Relaxed structures: Fm-3m Al(100) on I4/mmm Y2BiO2(001)

17 cells of Al(100) on 9 of Y2BiO2(001), with [053] along [010]; the film is strained by −0.3% and −0.3% in the plane and +0.4% along its normal. The learned potential PET-MAD placed the film on the substrate, for up to three pairs of terminations. DFT then relaxed up to 6 Å on each side of the interface, with the rest of the substrate held and the rest of the film rigid, and the same atoms of each slab alone.

The interface (Al102Bi18O36Y36), relaxed in r2SCAN+rVV10:
192
Lattice="11.5655 0 0 0 11.5655 0 0 0 38.4" pbc="T T F"
Bi 3.848 -0.001 7.15
Bi 7.703 -0.001 7.15
Bi 11.558 -0.001 7.15
Bi 3.848 3.854 7.15
Bi 7.703 3.854 7.15
Bi 11.558 3.854 7.15
Bi 3.848 7.71 7.15
Bi 7.703 7.71 7.15
Bi 11.558 7.71 7.15
Y 1.917 1.928 9.614
Y 5.772 1.928 9.614
Y 9.628 1.928 9.614
Y 1.917 5.783 9.614
Y 5.772 5.783 9.614
Y 9.628 5.783 9.614
Y 1.917 9.638 9.614
Y 5.772 9.638 9.614
Y 9.628 9.638 9.614
O 1.919 0.001 10.733
O 5.774 0.001 10.733
O 9.63 0.001 10.733
O 3.847 1.929 10.734
O 7.702 1.929 10.734
O 11.557 1.929 10.734
O 1.919 3.856 10.733
O 5.774 3.856 10.733
O 9.63 3.856 10.733
O 3.847 5.784 10.734
O 7.702 5.784 10.734
O 11.557 5.784 10.734
O 1.919 7.711 10.733
O 5.774 7.711 10.733
O 9.63 7.711 10.733
O 3.847 9.639 10.734
O 7.702 9.639 10.734
O 11.557 9.639 10.734
Y 3.845 0.002 11.821
Y 7.7 0.002 11.821
Y 11.555 0.002 11.821
Y 3.845 3.858 11.821
Y 7.7 3.858 11.821
Y 11.555 3.858 11.821
Y 3.845 7.713 11.821
Y 7.7 7.713 11.821
Y 11.555 7.713 11.821
Bi 1.928 1.928 14.031
Bi 5.783 1.928 14.031
Bi 9.638 1.928 14.031
Bi 1.928 5.783 14.031
Bi 5.783 5.783 14.031
Bi 9.638 5.783 14.031
Bi 1.928 9.638 14.031
Bi 5.783 9.638 14.031
Bi 9.638 9.638 14.031
Y 3.861 0.017 16.231
Y 7.718 3.853 16.224
Y 0.012 7.712 16.249
Y 3.855 7.703 16.248
Y 7.695 7.725 16.233
Y 11.555 11.56 16.226
Y 7.71 0 16.259
Y 3.838 3.855 16.25
Y 11.563 3.877 16.252
O 1.923 0.005 17.333
O 11.559 1.929 17.343
O 5.785 3.855 17.34
O 7.705 5.787 17.334
O 9.631 7.717 17.345
O 3.855 9.649 17.345
O 5.781 0.009 17.388
O 9.639 -0.001 17.388
O 3.845 1.934 17.387
O 7.715 1.933 17.378
O 1.914 3.856 17.403
O 9.637 3.87 17.377
O 3.857 5.774 17.392
O 11.56 5.799 17.405
O 1.939 7.719 17.394
O 5.775 7.706 17.385
O 0.009 9.637 17.373
O 7.705 9.64 17.398
Y 1.896 1.899 18.43
Y 9.653 1.942 18.418
Y 5.783 1.953 18.42
Y 1.932 5.792 18.435
Y 5.807 5.757 18.432
Y 9.599 5.81 18.431
Y 5.756 9.637 18.423
Y 9.653 9.621 18.422
Y 1.947 9.674 18.433
Al 7.951 4.351 21.029
Al 0.438 11.154 21.042
Al 3.183 0.279 21.06
Al 7.262 7.096 21.073
Al 11.366 2.308 21.169
Al 2.527 3.049 21.247
Al 5.228 3.692 21.151
Al 10.707 5.008 21.231
Al 4.484 6.418 21.21
Al 9.977 7.759 21.164
Al 1.119 8.389 21.193
Al 3.867 9.127 21.15
Al 5.885 0.897 21.298
Al 8.561 1.643 21.282
Al 6.633 9.792 21.333
Al 9.3 10.535 21.314
Al 1.809 5.715 21.424
Al 6.257 5.39 23.14
Al 8.947 6.044 23.147
Al 2.145 10.152 23.136
Al 10.349 0.637 23.203
Al 1.491 1.276 23.152
Al 4.194 1.969 23.196
Al 6.902 2.688 23.196
Al 9.629 3.341 23.187
Al 0.79 3.983 23.242
Al 3.555 4.697 23.238
Al 0.082 6.749 23.234
Al 2.842 7.455 23.23
Al 5.564 8.085 23.197
Al 8.303 8.751 23.216
Al 11.015 9.47 23.188
Al 4.847 10.802 23.209
Al 7.599 11.509 23.262
Al 3.177 0.273 25.192
Al 5.894 0.958 25.208
Al 8.621 1.642 25.207
Al 11.342 2.315 25.208
Al 2.502 2.992 25.206
Al 5.221 3.679 25.206
Al 7.938 4.359 25.188
Al 10.656 5.034 25.205
Al 1.817 5.72 25.206
Al 4.544 6.403 25.205
Al 7.263 7.077 25.193
Al 9.981 7.759 25.208
Al 1.133 8.445 25.203
Al 3.857 9.12 25.206
Al 6.579 9.795 25.208
Al 9.307 10.481 25.207
Al 0.459 11.164 25.189
Al 10.322 0.616 27.184
Al 1.478 1.297 27.184
Al 4.199 1.977 27.184
Al 6.92 2.657 27.184
Al 9.642 3.337 27.184
Al 0.797 4.018 27.184
Al 3.519 4.698 27.184
Al 6.24 5.378 27.184
Al 8.961 6.059 27.184
Al 0.117 6.739 27.184
Al 2.838 7.42 27.184
Al 5.56 8.1 27.184
Al 8.281 8.78 27.184
Al 11.002 9.46 27.184
Al 2.158 10.141 27.184
Al 4.879 10.821 27.184
Al 7.601 11.501 27.184
Al 3.175 0.275 29.202
Al 5.897 0.955 29.202
Al 8.618 1.635 29.202
Al 11.339 2.316 29.202
Al 2.495 2.996 29.202
Al 5.216 3.676 29.202
Al 7.938 4.357 29.202
Al 10.659 5.037 29.202
Al 1.815 5.717 29.202
Al 4.536 6.398 29.202
Al 7.257 7.078 29.202
Al 9.979 7.758 29.202
Al 1.134 8.439 29.202
Al 3.856 9.119 29.202
Al 6.577 9.799 29.202
Al 9.298 10.48 29.202
Al 0.454 11.16 29.202
Al 10.319 0.614 31.236
Al 1.475 1.294 31.236
Al 4.196 1.975 31.236
Al 6.918 2.655 31.236
Al 9.639 3.336 31.236
Al 0.795 4.016 31.236
Al 3.516 4.696 31.236
Al 6.237 5.376 31.236
Al 8.959 6.057 31.236
Al 0.115 6.737 31.236
Al 2.836 7.417 31.236
Al 5.557 8.098 31.236
Al 8.278 8.778 31.236
Al 11 9.458 31.236
Al 2.155 10.139 31.236
Al 4.877 10.819 31.236
Al 7.598 11.499 31.236

The strained slab of Fm-3m Al(100) alone (Al102), relaxed in r2SCAN+rVV10:
102
Lattice="11.5655 0 0 0 11.5655 0 0 0 24" pbc="T T F"
Al 3.18 0.276 6.865
Al 5.902 0.956 6.865
Al 8.623 1.637 6.865
Al 11.344 2.317 6.865
Al 2.5 2.997 6.865
Al 5.221 3.678 6.865
Al 7.943 4.358 6.865
Al 10.664 5.038 6.865
Al 1.82 5.719 6.865
Al 4.541 6.399 6.865
Al 7.262 7.079 6.865
Al 9.983 7.76 6.865
Al 1.139 8.44 6.865
Al 3.861 9.12 6.865
Al 6.582 9.801 6.865
Al 9.303 10.481 6.865
Al 0.459 11.161 6.865
Al 10.324 0.616 8.946
Al 1.48 1.296 8.946
Al 4.201 1.977 8.946
Al 6.922 2.657 8.946
Al 9.643 3.337 8.946
Al 0.799 4.018 8.946
Al 3.521 4.698 8.946
Al 6.242 5.378 8.946
Al 8.963 6.059 8.946
Al 0.119 6.739 8.946
Al 2.84 7.419 8.946
Al 5.562 8.1 8.946
Al 8.283 8.78 8.946
Al 11.004 9.46 8.946
Al 2.16 10.141 8.946
Al 4.881 10.821 8.946
Al 7.603 11.501 8.946
Al 3.181 0.276 11.014
Al 5.902 0.956 11.014
Al 8.623 1.637 11.014
Al 11.345 2.317 11.014
Al 2.5 2.997 11.014
Al 5.222 3.678 11.014
Al 7.943 4.358 11.014
Al 10.664 5.038 11.014
Al 1.82 5.719 11.014
Al 4.541 6.399 11.014
Al 7.263 7.079 11.014
Al 9.984 7.76 11.014
Al 1.14 8.44 11.014
Al 3.861 9.12 11.014
Al 6.582 9.801 11.014
Al 9.304 10.481 11.014
Al 0.46 11.161 11.014
Al 10.325 0.616 13.012
Al 1.48 1.297 13.012
Al 4.202 1.977 13.012
Al 6.923 2.657 13.012
Al 9.644 3.338 13.012
Al 0.8 4.018 13.012
Al 3.521 4.698 13.012
Al 6.243 5.379 13.012
Al 8.964 6.059 13.012
Al 0.12 6.739 13.012
Al 2.841 7.42 13.012
Al 5.562 8.1 13.012
Al 8.284 8.78 13.012
Al 11.005 9.46 13.012
Al 2.161 10.141 13.012
Al 4.882 10.821 13.012
Al 7.603 11.502 13.012
Al 3.178 0.275 15.03
Al 5.899 0.955 15.03
Al 8.621 1.636 15.03
Al 11.342 2.316 15.03
Al 2.498 2.996 15.03
Al 5.219 3.677 15.03
Al 7.94 4.357 15.03
Al 10.662 5.037 15.03
Al 1.818 5.718 15.03
Al 4.539 6.398 15.03
Al 7.26 7.078 15.03
Al 9.981 7.759 15.03
Al 1.137 8.439 15.03
Al 3.858 9.119 15.03
Al 6.58 9.8 15.03
Al 9.301 10.48 15.03
Al 0.457 11.16 15.03
Al 10.322 0.614 17.064
Al 1.478 1.295 17.064
Al 4.199 1.975 17.064
Al 6.92 2.655 17.064
Al 9.642 3.336 17.064
Al 0.797 4.016 17.064
Al 3.519 4.696 17.064
Al 6.24 5.377 17.064
Al 8.961 6.057 17.064
Al 0.117 6.737 17.064
Al 2.838 7.418 17.064
Al 5.56 8.098 17.064
Al 8.281 8.778 17.064
Al 11.002 9.459 17.064
Al 2.158 10.139 17.064
Al 4.879 10.819 17.064
Al 7.601 11.499 17.064

The interface (Al102Bi18O36Y36), relaxed in r2SCAN+rVV10:
192
Lattice="11.5655 0 0 0 11.5655 0 0 0 38.4" pbc="T T F"
Y 1.924 1.932 7.554
Y 5.779 1.932 7.554
Y 9.635 1.932 7.554
Y 1.924 5.787 7.554
Y 5.779 5.787 7.554
Y 9.635 5.787 7.554
Y 1.924 9.642 7.554
Y 5.779 9.642 7.554
Y 9.635 9.642 7.554
O 1.926 0.003 8.525
O 5.781 0.003 8.525
O 9.636 0.003 8.525
O 3.852 1.931 8.523
O 7.707 1.931 8.523
O 11.562 1.931 8.523
O 1.926 3.858 8.525
O 5.781 3.858 8.525
O 9.636 3.858 8.525
O 3.852 5.787 8.523
O 7.707 5.787 8.523
O 11.562 5.787 8.523
O 1.926 7.713 8.525
O 5.781 7.713 8.525
O 9.636 7.713 8.525
O 3.852 9.642 8.523
O 7.707 9.642 8.523
O 11.562 9.642 8.523
Y 3.85 0.001 9.75
Y 7.705 0.001 9.75
Y 11.561 0.001 9.75
Y 3.85 3.856 9.75
Y 7.705 3.856 9.75
Y 11.561 3.856 9.75
Y 3.85 7.712 9.75
Y 7.705 7.712 9.75
Y 11.561 7.712 9.75
Bi 1.928 1.928 11.812
Bi 5.783 1.928 11.812
Bi 9.638 1.928 11.812
Bi 1.928 5.783 11.812
Bi 5.783 5.783 11.812
Bi 9.638 5.783 11.812
Bi 1.928 9.638 11.812
Bi 5.783 9.638 11.812
Bi 9.638 9.638 11.812
Y 3.851 7.711 13.938
Y 0.004 0.007 13.97
Y 3.851 0.018 13.958
Y 7.714 0.006 13.97
Y 3.859 3.846 13.963
Y 7.714 3.856 13.978
Y 11.564 3.86 13.977
Y 7.726 7.715 13.959
Y 11.556 7.707 13.962
O 5.788 7.718 15.043
O 3.847 9.648 15.046
O 1.931 0.01 15.084
O 5.776 0.004 15.081
O 9.644 0.012 15.087
O 3.856 1.931 15.11
O 7.72 1.927 15.099
O 11.561 1.934 15.091
O 1.935 3.859 15.087
O 5.784 3.854 15.084
O 9.637 3.852 15.1
O 3.86 5.78 15.052
O 7.712 5.794 15.088
O 11.561 5.787 15.092
O 1.921 7.706 15.057
O 9.642 7.713 15.108
O 0.005 9.634 15.079
O 7.716 9.641 15.074
Y 1.941 9.627 16.15
Y 5.764 9.627 16.139
Y 1.916 1.937 16.173
Y 5.795 1.924 16.168
Y 9.645 1.928 16.208
Y 1.945 5.796 16.157
Y 5.769 5.806 16.15
Y 9.632 5.776 16.176
Y 9.648 9.657 16.159
Bi 3.834 7.72 18.192
Bi 7.57 3.921 18.326
Bi 0.067 3.984 18.32
Bi 7.635 11.381 18.325
Bi 0.16 11.487 18.312
Bi 3.697 0.072 18.531
Bi 4.07 3.81 18.483
Bi 7.757 7.981 18.463
Bi 11.485 7.549 18.551
Al 1.853 4.216 20.74
Al 0.477 9.671 20.745
Al 2.503 1.55 20.824
Al 5.239 2.162 20.793
Al 7.304 5.62 20.758
Al 9.98 6.263 20.817
Al 9.369 8.998 20.805
Al 5.894 11.042 20.758
Al 8.713 0.154 20.879
Al 11.354 0.898 20.883
Al 7.969 2.792 20.861
Al 10.611 3.541 20.874
Al 4.601 4.971 20.947
Al 1.238 6.904 20.932
Al 3.892 7.629 20.912
Al 6.551 8.333 20.941
Al 3.164 10.286 20.925
Al 4.222 0.485 22.821
Al 6.955 1.139 22.819
Al 0.803 2.568 22.83
Al 3.54 3.213 22.819
Al 6.281 3.891 22.802
Al 8.951 4.554 22.824
Al 0.141 5.239 22.806
Al 8.307 7.294 22.821
Al 11.035 7.976 22.82
Al 7.627 10.025 22.805
Al 10.382 10.707 22.827
Al 1.492 11.38 22.81
Al 9.665 1.848 22.935
Al 2.888 5.911 22.885
Al 5.601 6.634 22.894
Al 2.168 8.629 22.874
Al 4.881 9.344 22.88
Al 2.525 1.5 24.831
Al 5.239 2.199 24.822
Al 10.017 6.275 24.826
Al 9.319 8.989 24.827
Al 8.648 0.143 24.865
Al 11.373 0.832 24.866
Al 7.958 2.869 24.866
Al 10.685 3.558 24.867
Al 1.846 4.224 24.862
Al 4.569 4.906 24.866
Al 7.295 5.594 24.862
Al 1.157 6.95 24.865
Al 3.882 7.634 24.879
Al 6.61 8.317 24.867
Al 0.475 9.672 24.858
Al 3.202 10.359 24.865
Al 5.923 11.043 24.855
Al 4.224 0.49 26.863
Al 6.945 1.17 26.863
Al 9.667 1.85 26.863
Al 0.823 2.531 26.863
Al 3.544 3.211 26.863
Al 6.265 3.891 26.863
Al 8.986 4.572 26.863
Al 0.142 5.252 26.863
Al 2.864 5.932 26.863
Al 5.585 6.613 26.863
Al 8.306 7.293 26.863
Al 11.027 7.973 26.863
Al 2.183 8.654 26.863
Al 4.905 9.334 26.863
Al 7.626 10.014 26.863
Al 10.347 10.695 26.863
Al 1.503 11.375 26.863
Al 8.643 0.148 28.881
Al 11.364 0.829 28.881
Al 2.52 1.509 28.881
Al 5.242 2.189 28.881
Al 7.963 2.87 28.881
Al 10.684 3.55 28.881
Al 1.84 4.23 28.881
Al 4.561 4.911 28.881
Al 7.283 5.591 28.881
Al 10.004 6.271 28.881
Al 1.16 6.952 28.881
Al 3.881 7.632 28.881
Al 6.602 8.312 28.881
Al 9.323 8.992 28.881
Al 0.479 9.673 28.881
Al 3.201 10.353 28.881
Al 5.922 11.034 28.881
Al 4.222 0.488 30.915
Al 6.943 1.168 30.915
Al 9.664 1.848 30.915
Al 0.82 2.529 30.915
Al 3.541 3.209 30.915
Al 6.263 3.889 30.915
Al 8.984 4.57 30.915
Al 0.14 5.25 30.915
Al 2.861 5.93 30.915
Al 5.582 6.611 30.915
Al 8.304 7.291 30.915
Al 11.025 7.971 30.915
Al 2.181 8.652 30.915
Al 4.902 9.332 30.915
Al 7.623 10.012 30.915
Al 10.345 10.693 30.915
Al 1.5 11.373 30.915
